Relaxed structures from a DFT study of Mg on Si's site in free-standing monolayer MoSi2N4

They can include metastable forms and reference structures, such as a clean host or a free molecule. Learned potentials proposed many of the starting structures, and made any amorphous part.

A slab (MgMo36N144Si71), relaxed in HSE06:
252
Lattice="17.2989 0 0 -8.6494 14.9813 0 0 0 23" pbc="T T F"
N 1.442 0.832 7.986
N 4.32 0.834 7.984
N 7.205 0.833 7.968
N 10.093 0.833 7.968
N 12.979 0.834 7.983
N 15.857 0.832 7.986
N 0 3.33 7.986
N 2.878 3.326 7.989
N 5.762 3.329 7.971
N 8.649 3.329 7.962
N 11.536 3.329 7.971
N 14.421 3.326 7.989
N -1.44 5.821 7.984
N 1.44 5.821 7.984
N 4.322 5.823 7.971
N 7.207 5.826 7.959
N 10.092 5.826 7.959
N 12.977 5.823 7.971
N -2.882 8.321 7.968
N 0 8.32 7.972
N 2.882 8.321 7.968
N 5.766 8.323 7.962
N 8.649 8.324 7.959
N 11.533 8.323 7.962
N -4.326 10.822 7.968
N -1.442 10.82 7.968
N 1.442 10.82 7.968
N 4.326 10.822 7.968
N 7.209 10.824 7.971
N 10.09 10.824 7.971
N -5.77 13.32 7.984
N -2.886 13.318 7.972
N 0 13.317 7.968
N 2.886 13.318 7.972
N 5.77 13.32 7.983
N 8.649 13.322 7.989
Si 0 1.665 8.477
Si 2.88 1.664 8.49
Si 5.764 1.665 8.47
Si 8.649 1.665 8.461
Si 11.534 1.665 8.47
Si 14.419 1.664 8.49
Si -1.439 4.159 8.49
Si 1.439 4.159 8.49
Si 4.322 4.16 8.474
Si 7.207 4.162 8.459
Si 10.092 4.162 8.459
Si 12.977 4.16 8.474
Si -2.882 6.657 8.47
Si 0 6.657 8.477
Si 2.882 6.657 8.47
Si 5.766 6.658 8.459
Si 8.649 6.658 8.455
Si 11.533 6.658 8.459
Si -4.325 9.155 8.461
Si -1.442 9.154 8.466
Si 1.441 9.154 8.466
Si 4.325 9.155 8.461
Si 7.208 9.156 8.459
Si 10.09 9.156 8.459
Si -5.767 11.654 8.47
Si -2.884 11.653 8.466
Si 0 11.652 8.465
Si 2.884 11.653 8.466
Si 5.767 11.654 8.47
Si 8.649 11.656 8.474
Si -4.326 14.15 8.477
Si -1.443 14.149 8.466
Si 1.442 14.149 8.466
Si 4.326 14.15 8.477
Si -7.209 14.152 8.49
Si 7.208 14.152 8.49
N 0 1.665 10.209
N 2.88 1.661 10.228
N 5.765 1.662 10.205
N 8.649 1.663 10.194
N 11.533 1.662 10.205
N 14.418 1.661 10.228
N -1.437 4.161 10.228
N 1.437 4.161 10.228
N 4.318 4.158 10.209
N 7.207 4.162 10.192
N 10.092 4.162 10.192
N 12.98 4.158 10.209
N -2.881 6.659 10.205
N 0 6.661 10.212
N 2.881 6.659 10.205
N 5.766 6.657 10.192
N 8.649 6.658 10.189
N 11.533 6.657 10.192
N -4.323 9.156 10.194
N -1.44 9.157 10.2
N 1.44 9.157 10.2
N 4.323 9.156 10.194
N 7.209 9.156 10.192
N 10.09 9.156 10.192
N -5.765 11.654 10.205
N -2.881 11.652 10.2
N 0 11.652 10.2
N 2.881 11.652 10.2
N 5.765 11.654 10.205
N 8.649 11.659 10.209
N -4.323 14.148 10.212
N -1.441 14.147 10.2
N 1.44 14.147 10.2
N 4.322 14.148 10.212
N -7.206 14.154 10.228
N 7.206 14.154 10.228
Mo 4.327 2.491 11.44
Mo 7.211 2.498 11.421
Mo 10.088 2.498 11.421
Mo 12.972 2.491 11.44
Mo -2.879 4.998 11.44
Mo 2.879 4.998 11.44
Mo 5.764 4.993 11.424
Mo 8.649 4.995 11.419
Mo 11.535 4.993 11.424
Mo -4.327 7.493 11.421
Mo -1.442 7.496 11.433
Mo 1.442 7.496 11.433
Mo 4.327 7.493 11.421
Mo 7.208 7.49 11.419
Mo 10.09 7.49 11.419
Mo -5.766 9.984 11.421
Mo -2.882 9.988 11.427
Mo 0 9.99 11.43
Mo 2.882 9.988 11.427
Mo 5.766 9.984 11.421
Mo 8.649 9.99 11.424
Mo -7.202 12.486 11.44
Mo -4.32 12.481 11.433
Mo -1.44 12.483 11.43
Mo 1.44 12.483 11.43
Mo 4.32 12.481 11.433
Mo 7.202 12.486 11.44
Mo -2.878 14.979 11.433
Mo 0 14.98 11.427
Mo 2.878 14.979 11.433
Mo 0 0.015 11.464
Mo -1.429 2.49 11.464
Mo 1.429 2.49 11.464
Mo 0 5.004 11.452
Mo -5.758 14.976 11.452
Mo 5.758 14.976 11.452
N 0 1.665 12.607
N 8.649 1.668 12.649
N 7.21 4.164 12.648
N 10.088 4.164 12.648
N 5.77 6.66 12.648
N 8.649 6.658 12.647
N 11.529 6.66 12.648
N -4.328 9.154 12.649
N 4.328 9.154 12.649
N 7.208 9.152 12.648
N 10.09 9.152 12.648
N 2.896 1.657 12.677
N 5.781 1.667 12.65
N 11.517 1.667 12.65
N 14.402 1.657 12.677
N -1.442 4.177 12.677
N 1.442 4.177 12.677
N 4.328 4.163 12.657
N 12.971 4.163 12.657
N -2.893 6.67 12.65
N 0 6.673 12.666
N 2.893 6.67 12.65
N -1.443 9.16 12.659
N 1.443 9.16 12.659
N -5.761 11.638 12.65
N -2.88 11.649 12.659
N 2.88 11.649 12.659
N 5.761 11.638 12.65
N 8.649 11.649 12.657
N 0 11.652 12.659
N -7.195 14.141 12.677
N -4.313 14.142 12.666
N -1.437 14.148 12.659
N 1.437 14.148 12.659
N 4.312 14.142 12.666
N 7.195 14.141 12.677
Si 2.898 1.634 14.448
Si 14.4 1.634 14.448
Si 5.787 1.667 14.391
Si 8.649 1.667 14.387
Si 11.511 1.667 14.391
Si -1.423 4.19 14.448
Si 1.422 4.19 14.448
Si 4.316 4.157 14.4
Si 7.208 4.165 14.386
Si 10.091 4.165 14.386
Si 12.982 4.157 14.4
Si -2.895 6.676 14.391
Si 0 6.665 14.414
Si 2.895 6.676 14.391
Si 5.769 6.657 14.386
Si 8.649 6.658 14.384
Si 11.53 6.657 14.386
Si -4.327 9.154 14.387
Si -1.442 9.158 14.398
Si 1.442 9.158 14.398
Si 4.327 9.154 14.387
Si 7.21 9.154 14.386
Si 10.088 9.154 14.386
Si -5.758 11.633 14.391
Si 5.757 11.633 14.391
Si -2.881 11.65 14.398
Si 0 11.652 14.398
Si 2.881 11.65 14.398
Si 8.649 11.662 14.4
Si -4.319 14.146 14.414
Si -1.439 14.148 14.398
Si 1.439 14.148 14.398
Si 4.319 14.146 14.414
Si -7.174 14.151 14.448
Si 7.173 14.151 14.448
Mg 0 1.665 14.836
N 4.388 0.829 14.886
N 7.224 0.833 14.883
N 10.075 0.833 14.883
N 12.911 0.829 14.886
N 2.889 3.333 14.892
N 5.774 3.334 14.879
N 8.649 3.333 14.877
N 11.524 3.334 14.879
N 14.41 3.332 14.892
N 4.333 5.831 14.879
N 7.211 5.828 14.878
N 10.088 5.828 14.878
N 12.966 5.831 14.879
N -1.47 5.883 14.886
N 1.47 5.883 14.886
N -2.891 8.337 14.883
N 0 8.338 14.892
N 2.891 8.337 14.883
N 5.769 8.321 14.877
N 8.649 8.319 14.878
N 11.529 8.321 14.877
N -4.317 10.806 14.883
N -1.44 10.821 14.89
N 1.44 10.821 14.89
N 4.317 10.806 14.883
N 7.208 10.81 14.879
N 10.091 10.81 14.879
N -5.732 13.264 14.886
N -2.87 13.309 14.892
N 0 13.315 14.89
N 2.87 13.309 14.892
N 5.731 13.264 14.886
N 8.649 13.31 14.892
N 1.657 0.708 15.041
N 15.641 0.708 15.041
N 0 3.579 15.041

A slab (MgMo36N144Si71), relaxed in HSE06:
252
Lattice="17.2989 0 0 -8.6494 14.9813 0 0 0 23" pbc="T T F"
N 1.445 0.831 7.713
N 4.322 0.833 7.721
N 7.206 0.833 7.71
N 10.093 0.833 7.71
N 12.977 0.833 7.722
N 15.854 0.83 7.713
N 0 3.333 7.713
N 2.878 3.327 7.727
N 5.763 3.329 7.713
N 8.649 3.33 7.706
N 11.536 3.329 7.714
N 14.42 3.327 7.727
N -1.441 5.823 7.722
N 1.441 5.823 7.721
N 4.323 5.823 7.713
N 7.207 5.826 7.703
N 10.091 5.826 7.703
N 12.976 5.823 7.714
N -2.883 8.321 7.71
N 0 8.321 7.711
N 2.883 8.321 7.71
N 5.767 8.323 7.706
N 8.649 8.324 7.703
N 11.532 8.323 7.706
N -4.326 10.821 7.71
N -1.442 10.82 7.708
N 1.442 10.82 7.708
N 4.326 10.821 7.71
N 7.209 10.823 7.714
N 10.089 10.823 7.714
N -5.769 13.319 7.722
N -2.885 13.318 7.711
N 0 13.317 7.708
N 2.885 13.318 7.711
N 5.768 13.319 7.722
N 8.649 13.322 7.727
Si 0 1.665 8.193
Si 2.881 1.663 8.224
Si 5.765 1.665 8.211
Si 8.649 1.665 8.204
Si 11.533 1.665 8.211
Si 14.418 1.663 8.224
Si -1.439 4.161 8.224
Si 1.439 4.161 8.224
Si 4.322 4.16 8.216
Si 7.207 4.162 8.203
Si 10.092 4.162 8.203
Si 12.977 4.16 8.216
Si -2.883 6.657 8.211
Si 0 6.659 8.215
Si 2.883 6.658 8.211
Si 5.766 6.658 8.203
Si 8.649 6.658 8.2
Si 11.532 6.658 8.203
Si -4.325 9.155 8.204
Si -1.442 9.155 8.206
Si 1.441 9.155 8.206
Si 4.325 9.155 8.204
Si 7.209 9.156 8.203
Si 10.09 9.156 8.203
Si -5.767 11.653 8.211
Si -2.883 11.652 8.206
Si 0 11.652 8.205
Si 2.883 11.652 8.206
Si 5.767 11.653 8.211
Si 8.649 11.655 8.216
Si -4.325 14.149 8.215
Si -1.442 14.149 8.206
Si 1.442 14.149 8.206
Si 4.324 14.149 8.215
Si -7.207 14.152 8.224
Si 7.207 14.152 8.224
N 0 1.665 9.921
N 5.766 1.663 9.946
N 8.649 1.664 9.937
N 11.533 1.663 9.946
N 7.206 4.162 9.937
N 10.093 4.162 9.937
N -2.881 6.659 9.946
N 0 6.664 9.949
N 2.881 6.659 9.946
N 5.766 6.656 9.937
N 8.649 6.658 9.934
N 11.533 6.656 9.937
N -4.324 9.156 9.937
N -1.441 9.158 9.94
N 1.441 9.158 9.94
N 4.324 9.156 9.937
N 7.209 9.156 9.937
N 10.089 9.156 9.937
N -5.765 11.654 9.946
N -2.881 11.652 9.94
N 0 11.652 9.94
N 2.88 11.652 9.94
N 5.765 11.654 9.946
N -4.32 14.147 9.949
N -1.44 14.147 9.94
N 1.44 14.147 9.94
N 4.32 14.147 9.949
N 2.883 1.658 9.963
N 14.415 1.658 9.963
N -1.436 4.165 9.963
N 1.436 4.165 9.963
N 4.316 4.157 9.951
N 12.983 4.157 9.951
N 8.649 11.662 9.951
N -7.202 14.152 9.963
N 7.202 14.153 9.963
Mo 0 0.019 11.194
Mo 8.649 -0.001 11.169
Mo -1.425 2.487 11.194
Mo 1.425 2.488 11.194
Mo 4.326 2.488 11.181
Mo 7.211 2.498 11.165
Mo 10.088 2.498 11.165
Mo 12.973 2.488 11.181
Mo -2.876 4.999 11.181
Mo 0 5.008 11.188
Mo 2.876 4.999 11.181
Mo 5.762 4.992 11.169
Mo 8.649 4.995 11.165
Mo 11.536 4.992 11.17
Mo -4.327 7.493 11.165
Mo -1.442 7.497 11.173
Mo 1.442 7.497 11.173
Mo 4.327 7.493 11.165
Mo 7.208 7.49 11.165
Mo 10.09 7.49 11.165
Mo -5.766 9.984 11.165
Mo -2.882 9.988 11.169
Mo 0 9.99 11.171
Mo 2.882 9.988 11.169
Mo 5.766 9.984 11.165
Mo 8.649 9.992 11.169
Mo -7.2 12.488 11.181
Mo -4.319 12.481 11.173
Mo -1.44 12.483 11.171
Mo 1.439 12.483 11.171
Mo 4.319 12.481 11.173
Mo 7.2 12.488 11.181
Mo -5.754 14.974 11.188
Mo -2.877 14.979 11.173
Mo 2.877 14.979 11.173
Mo 5.754 14.974 11.188
N 0 1.665 12.284
N 2.891 1.651 12.415
N 5.779 1.666 12.393
N 8.649 1.668 12.395
N 11.52 1.666 12.393
N 14.408 1.652 12.415
N -1.434 4.175 12.415
N 1.434 4.175 12.415
N 4.322 4.16 12.402
N 7.209 4.163 12.395
N 10.09 4.163 12.395
N 12.977 4.16 12.402
N -2.891 6.669 12.393
N 0 6.673 12.405
N 2.891 6.669 12.393
N 5.768 6.659 12.395
N 8.649 6.658 12.394
N 11.531 6.659 12.395
N -4.327 9.154 12.395
N -1.443 9.16 12.402
N 1.442 9.16 12.402
N 4.327 9.154 12.395
N 7.209 9.154 12.395
N 10.09 9.154 12.395
N -5.761 11.64 12.393
N -2.88 11.649 12.402
N 2.88 11.649 12.402
N 5.761 11.64 12.393
N 0 11.652 12.402
N 8.649 11.655 12.402
N -7.193 14.149 12.415
N -4.312 14.142 12.405
N -1.437 14.148 12.402
N 1.437 14.148 12.402
N 4.312 14.142 12.405
N 7.192 14.149 12.415
Si 5.779 1.666 14.133
Si 8.649 1.667 14.131
Si 11.52 1.665 14.133
Si 4.314 4.155 14.144
Si 7.207 4.163 14.132
Si 10.092 4.163 14.132
Si 12.985 4.155 14.144
Si -2.89 6.669 14.133
Si 2.89 6.669 14.133
Si 5.767 6.657 14.132
Si 8.649 6.658 14.131
Si 11.531 6.657 14.132
Si -4.327 9.154 14.131
Si -1.442 9.157 14.139
Si 1.442 9.157 14.139
Si 4.326 9.154 14.131
Si 7.21 9.155 14.132
Si 10.089 9.155 14.132
Si -5.761 11.641 14.133
Si 5.76 11.641 14.133
Si -2.882 11.651 14.139
Si 0 11.652 14.139
Si 2.882 11.651 14.139
Si 8.649 11.665 14.144
Si -1.44 14.149 14.139
Si 1.44 14.149 14.14
Si 2.875 1.637 14.18
Si 14.424 1.637 14.18
Si -1.414 4.168 14.18
Si 1.414 4.168 14.18
Si 0 6.661 14.151
Si -4.323 14.148 14.151
Si 4.322 14.148 14.152
Si -7.189 14.17 14.18
Si 7.188 14.17 14.18
N 4.369 0.832 14.621
N 7.219 0.833 14.627
N 10.08 0.833 14.627
N 12.929 0.832 14.622
N 2.882 3.329 14.638
N 5.77 3.332 14.625
N 8.649 3.332 14.625
N 11.528 3.332 14.625
N 14.416 3.328 14.638
N 4.329 5.828 14.625
N 7.21 5.827 14.626
N 10.089 5.827 14.626
N 12.969 5.828 14.625
N -1.464 5.865 14.621
N 1.464 5.865 14.621
N -2.889 8.332 14.627
N 0 8.333 14.634
N 2.889 8.332 14.627
N 5.769 8.322 14.624
N 8.649 8.321 14.626
N 11.53 8.322 14.624
N -4.32 10.81 14.627
N -1.441 10.821 14.633
N 1.44 10.821 14.633
N 4.32 10.81 14.627
N 7.208 10.815 14.625
N 10.09 10.815 14.625
N -5.744 13.278 14.622
N -2.875 13.312 14.635
N 0 13.315 14.633
N 2.874 13.312 14.635
N 5.744 13.278 14.622
N 8.649 13.318 14.638
N 1.619 0.73 14.796
N 15.679 0.73 14.796
N 0 3.534 14.795
Mg 0 1.665 15.297

A slab (MgMo36N144Si71, net moment 2 μB), relaxed in HSE06:
252
Lattice="17.2989 0 0 -8.6494 14.9813 0 0 0 23" pbc="T T F"
N 1.444 0.831 7.717
N 4.323 0.832 7.722
N 7.207 0.832 7.716
N 10.092 0.832 7.716
N 12.976 0.832 7.723
N 15.854 0.831 7.717
N 0 3.332 7.717
N 2.88 3.327 7.728
N 5.764 3.329 7.717
N 8.649 3.329 7.712
N 11.535 3.329 7.717
N 14.419 3.327 7.728
N -1.441 5.824 7.722
N 1.441 5.824 7.722
N 4.323 5.824 7.717
N 7.207 5.826 7.71
N 10.091 5.826 7.71
N 12.976 5.824 7.717
N -2.883 8.322 7.715
N 0 8.322 7.718
N 2.882 8.322 7.715
N 5.766 8.323 7.712
N 8.649 8.323 7.71
N 11.532 8.323 7.712
N -4.326 10.821 7.715
N -1.442 10.82 7.716
N 1.442 10.82 7.716
N 4.325 10.821 7.715
N 7.209 10.822 7.717
N 10.09 10.822 7.717
N -5.767 13.318 7.722
N -2.884 13.317 7.718
N 0 13.317 7.716
N 2.884 13.317 7.718
N 5.767 13.318 7.722
N 8.649 13.321 7.728
Si 0 1.665 8.206
Si 2.881 1.663 8.227
Si 5.764 1.664 8.215
Si 8.649 1.664 8.209
Si 11.535 1.664 8.215
Si 14.418 1.663 8.227
Si -1.439 4.161 8.227
Si 1.439 4.161 8.227
Si 4.321 4.16 8.219
Si 7.206 4.161 8.208
Si 10.092 4.161 8.208
Si 12.977 4.159 8.219
Si -2.882 6.657 8.214
Si 0 6.657 8.219
Si 2.882 6.657 8.214
Si 5.765 6.657 8.207
Si 8.649 6.658 8.204
Si 11.533 6.657 8.207
Si -4.325 9.155 8.208
Si -1.442 9.155 8.212
Si 1.441 9.155 8.212
Si 4.324 9.155 8.208
Si 7.208 9.157 8.207
Si 10.091 9.157 8.207
Si -5.767 11.654 8.214
Si -2.884 11.653 8.212
Si 0 11.652 8.212
Si 2.884 11.653 8.213
Si 5.767 11.654 8.214
Si 8.649 11.656 8.218
Si -4.326 14.15 8.219
Si -1.442 14.149 8.213
Si 1.442 14.149 8.213
Si 4.326 14.15 8.22
Si -7.207 14.152 8.227
Si 7.207 14.152 8.227
N 0 1.665 9.931
N 5.764 1.664 9.948
N 8.649 1.665 9.943
N 11.535 1.664 9.949
N 7.206 4.163 9.942
N 10.093 4.163 9.943
N -2.882 6.657 9.948
N 2.882 6.657 9.948
N 5.766 6.656 9.942
N 8.649 6.658 9.94
N 11.532 6.656 9.942
N -4.325 9.155 9.943
N -1.441 9.156 9.948
N 1.441 9.156 9.948
N 4.325 9.155 9.943
N 7.21 9.156 9.942
N 10.089 9.156 9.942
N -5.767 11.654 9.948
N -2.883 11.652 9.948
N 0 11.652 9.948
N 2.883 11.652 9.948
N 5.767 11.655 9.948
N -1.442 14.149 9.948
N 1.441 14.149 9.948
N 2.883 1.658 9.962
N 14.416 1.658 9.963
N -1.436 4.165 9.962
N 1.436 4.165 9.962
N 4.317 4.157 9.953
N 12.981 4.157 9.953
N 0 6.659 9.953
N 8.649 11.661 9.953
N -4.324 14.149 9.953
N 4.324 14.149 9.954
N -7.202 14.153 9.962
N 7.202 14.153 9.962
Mo 0 0.013 11.195
Mo 5.767 0 11.178
Mo 8.649 0.002 11.174
Mo 11.531 0 11.178
Mo -1.43 2.49 11.196
Mo 1.43 2.49 11.195
Mo 4.323 2.493 11.185
Mo 7.208 2.499 11.17
Mo 10.091 2.499 11.17
Mo 12.976 2.493 11.185
Mo -2.879 4.994 11.184
Mo 0 4.998 11.192
Mo 2.879 4.994 11.184
Mo 5.764 4.993 11.173
Mo 8.649 4.995 11.168
Mo 11.534 4.993 11.173
Mo -1.442 7.492 11.177
Mo 1.442 7.492 11.177
Mo 4.326 7.49 11.169
Mo 7.209 7.49 11.168
Mo 10.09 7.49 11.168
Mo 12.973 7.49 11.169
Mo -2.885 9.987 11.173
Mo 0 9.987 11.176
Mo 2.884 9.987 11.174
Mo 5.768 9.987 11.169
Mo 8.649 9.99 11.172
Mo 11.531 9.987 11.169
Mo -7.206 12.488 11.184
Mo -4.324 12.484 11.177
Mo -1.442 12.485 11.176
Mo 1.442 12.485 11.176
Mo 4.324 12.484 11.178
Mo 7.206 12.488 11.184
Mo -5.763 14.979 11.192
Mo 5.762 14.979 11.193
N -0.001 1.665 12.311
N 2.887 1.654 12.423
N 5.777 1.668 12.399
N 8.649 1.668 12.396
N 11.522 1.668 12.399
N 14.411 1.654 12.424
N -1.435 4.171 12.423
N 1.435 4.171 12.423
N 4.324 4.161 12.406
N 7.209 4.163 12.396
N 10.09 4.164 12.396
N 12.975 4.161 12.407
N -2.891 6.666 12.398
N 0 6.667 12.409
N 2.891 6.666 12.398
N 5.769 6.658 12.396
N 8.649 6.658 12.395
N 11.53 6.658 12.396
N -4.328 9.153 12.395
N -1.443 9.157 12.402
N 1.443 9.157 12.402
N 4.328 9.154 12.396
N 7.209 9.153 12.395
N 10.09 9.153 12.395
N -5.764 11.642 12.398
N 5.764 11.642 12.399
N -2.882 11.65 12.402
N 0 11.652 12.403
N 2.882 11.65 12.403
N 8.649 11.653 12.405
N -4.317 14.145 12.409
N -1.44 14.149 12.403
N 1.439 14.149 12.403
N 4.317 14.145 12.41
N -7.197 14.151 12.423
N 7.196 14.151 12.423
Si 5.778 1.665 14.137
Si 8.649 1.666 14.135
Si 11.521 1.665 14.138
Si 4.313 4.155 14.147
Si 7.206 4.162 14.135
Si 10.093 4.162 14.135
Si 12.986 4.154 14.148
Si -2.889 6.669 14.137
Si 2.889 6.668 14.137
Si 5.766 6.656 14.134
Si 8.649 6.658 14.133
Si 11.532 6.656 14.134
Si -4.326 9.155 14.134
Si -1.442 9.156 14.142
Si 1.442 9.156 14.142
Si 4.326 9.155 14.134
Si 7.21 9.156 14.134
Si 10.089 9.156 14.134
Si -5.761 11.642 14.137
Si 5.76 11.642 14.137
Si -2.883 11.651 14.142
Si 0 11.652 14.142
Si 2.882 11.651 14.143
Si 8.649 11.666 14.147
Si -1.441 14.149 14.143
Si 1.44 14.149 14.143
Si 2.875 1.637 14.185
Si 14.424 1.637 14.185
Si -1.414 4.168 14.185
Si 1.414 4.168 14.184
Si 0 6.659 14.156
Si -4.324 14.149 14.156
Si 4.324 14.149 14.157
Si -7.188 14.171 14.184
Si 7.188 14.17 14.185
N 4.371 0.831 14.629
N 7.219 0.833 14.63
N 10.079 0.833 14.63
N 12.928 0.831 14.63
N 2.883 3.329 14.643
N 5.771 3.332 14.628
N 8.649 3.332 14.626
N 11.528 3.332 14.629
N 14.415 3.328 14.644
N 4.33 5.829 14.628
N 7.21 5.827 14.626
N 10.089 5.827 14.626
N 12.969 5.829 14.628
N -1.464 5.866 14.629
N 1.464 5.867 14.628
N -2.89 8.333 14.629
N 0 8.334 14.636
N 2.889 8.333 14.629
N 5.769 8.322 14.625
N 8.649 8.32 14.626
N 11.53 8.322 14.625
N -4.319 10.81 14.629
N -1.441 10.821 14.634
N 1.44 10.821 14.634
N 4.319 10.81 14.63
N 7.208 10.814 14.628
N 10.091 10.814 14.627
N -5.742 13.277 14.629
N -2.874 13.311 14.636
N 0 13.315 14.634
N 2.874 13.311 14.637
N 5.742 13.277 14.63
N 8.649 13.317 14.643
N 1.623 0.728 14.806
N 15.675 0.728 14.807
N 0 3.539 14.805
Mg 0 1.665 15.29
